Relaxed structures: P4/nmm AcOBr(001) on Pm-3m BaSnO3(100)

1 cell of AcOBr(001) on 1 of BaSnO3(100), with [010] along [010]; the film is strained by −4.0% and −4.0% in the plane and +5.6% along its normal. The learned potential PET-MAD placed the film on the substrate, for up to three pairs of terminations. DFT then relaxed up to 6 Å on each side of the interface, with the rest of the substrate held and the rest of the film rigid, and the same atoms of each slab alone.

The interface (6 Ac, 5 Ba, 6 Br, 21 O and 5 Sn atoms), relaxed in r2SCAN+rVV10:
43
Lattice="4.1233 0 0 0 4.1233 0 0 0 56" pbc="T T F"
O 2.059 2.06 6.646
Ba 0.001 4.122 6.77
O 0 2.06 8.706
Sn 2.061 2.059 8.685
O 2.062 4.122 8.706
O 2.061 2.062 10.755
Ba 4.121 4.12 10.784
O 2.062 0 12.819
O 0 2.062 12.819
Sn 2.062 2.062 12.819
Ba 0 0 14.88
O 2.062 2.062 14.88
O 2.062 0 16.942
O 0 2.062 16.942
Sn 2.062 2.062 16.942
Ba 0 0 19.004
O 2.062 2.062 19.004
O 2.062 0 21.064
O 0.001 2.062 21.064
Sn 2.063 2.062 21.053
O 2.063 2.062 23.11
Ba 0.002 0 23.164
Sn 2.064 2.062 25.124
O 2.064 0 25.176
O 0.002 2.062 25.176
Br 2.071 2.063 28.083
Ac 0.011 0.002 29.633
O 2.072 0.002 30.954
O 0.01 2.063 30.954
Ac 2.072 2.063 32.271
Br 0.011 0.002 33.85
Br 2.074 2.066 35.991
Ac 0.012 0.004 37.562
O 2.075 0 38.881
O 0.01 2.067 38.88
Ac 2.072 2.062 40.202
Br 0.011 0.002 41.768
Br 2.074 2.066 43.909
Ac 0.012 0.005 45.447
O 2.081 0.006 46.766
O 0.018 2.07 46.765
Ac 2.074 2.068 48.066
Br 0.01 0.011 49.694

The strained slab of P4/nmm AcOBr(001) alone (6 Ac, 6 Br and 6 O atoms), relaxed in r2SCAN+rVV10:
18
Lattice="4.1233 0 0 0 4.1233 0 0 0 35.84" pbc="T T F"
Br 2.083 2.055 7.005
Ac 0.02 4.117 8.666
O 0.021 2.055 9.982
O 2.083 4.117 9.982
Ac 2.082 2.055 11.305
Br 0.021 4.116 12.892
Br 2.083 2.057 15.033
Ac 0.021 4.119 16.603
O 0.019 2.058 17.922
O 2.084 4.114 17.922
Ac 2.082 2.053 19.244
Br 0.021 4.116 20.81
Br 2.083 2.057 22.95
Ac 0.021 4.12 24.489
O 0.027 2.061 25.806
O 2.091 4.121 25.807
Ac 2.084 2.059 27.107
Br 0.019 0.002 28.735

The interface (6 Ac, 5 Ba, 6 Br, 21 O and 5 Sn atoms), relaxed in r2SCAN+rVV10:
43
Lattice="4.1233 0 0 0 4.1233 0 0 0 56" pbc="T T F"
Sn 2.06 2.06 6.619
O 4.122 2.059 6.601
O 2.064 4.122 6.601
O 2.062 2.061 8.645
Ba 4.122 4.12 8.592
O 0.001 2.061 10.701
Sn 2.062 2.06 10.707
O 2.064 4.122 10.702
Ba 0 0 12.762
O 2.062 2.062 12.762
O 2.062 0 14.823
O 0 2.062 14.823
Sn 2.062 2.062 14.823
Ba 0 0 16.885
O 2.062 2.062 16.885
O 2.062 0 18.947
O 0 2.062 18.947
Sn 2.062 2.062 18.947
Ba 0 0 20.984
O 2.061 2.062 21.005
O 2.062 0 23.048
O 0 2.062 23.055
Sn 2.062 2.062 23.082
Ba 0.005 4.122 24.979
O 2.058 2.063 25.118
Br 2.114 0.004 28.117
Ac 0.054 2.066 29.763
O 0.054 0.004 31.08
O 2.115 2.066 31.083
Ac 2.115 0.004 32.401
Br 0.054 2.066 33.985
Br 2.116 0.007 36.126
Ac 0.054 2.068 37.696
O 0.052 0.008 39.015
O 2.117 2.064 39.016
Ac 2.115 0.003 40.337
Br 0.054 2.066 41.903
Br 2.116 0.007 44.043
Ac 0.054 2.069 45.582
O 0.06 0.011 46.899
O 2.124 2.071 46.9
Ac 2.117 0.009 48.2
Br 0.052 2.075 49.828
